Relaxed crystal structures

ThAl3 (Pm-3m), relaxed in r2SCAN:
{"group": "Pm-3m", "cell": {"a": 4.419}, "sites": [["Th", "1a", 0, 0, 0], ["Al", "3c", 0, 0.5, 0.5]]}

PuAl3 (Pm-3m), relaxed in r2SCAN:
{"group": "Pm-3m", "cell": {"a": 4.257}, "sites": [["Pu", "1a", 0, 0, 0], ["Al", "3c", 0, 0.5, 0.5]]}
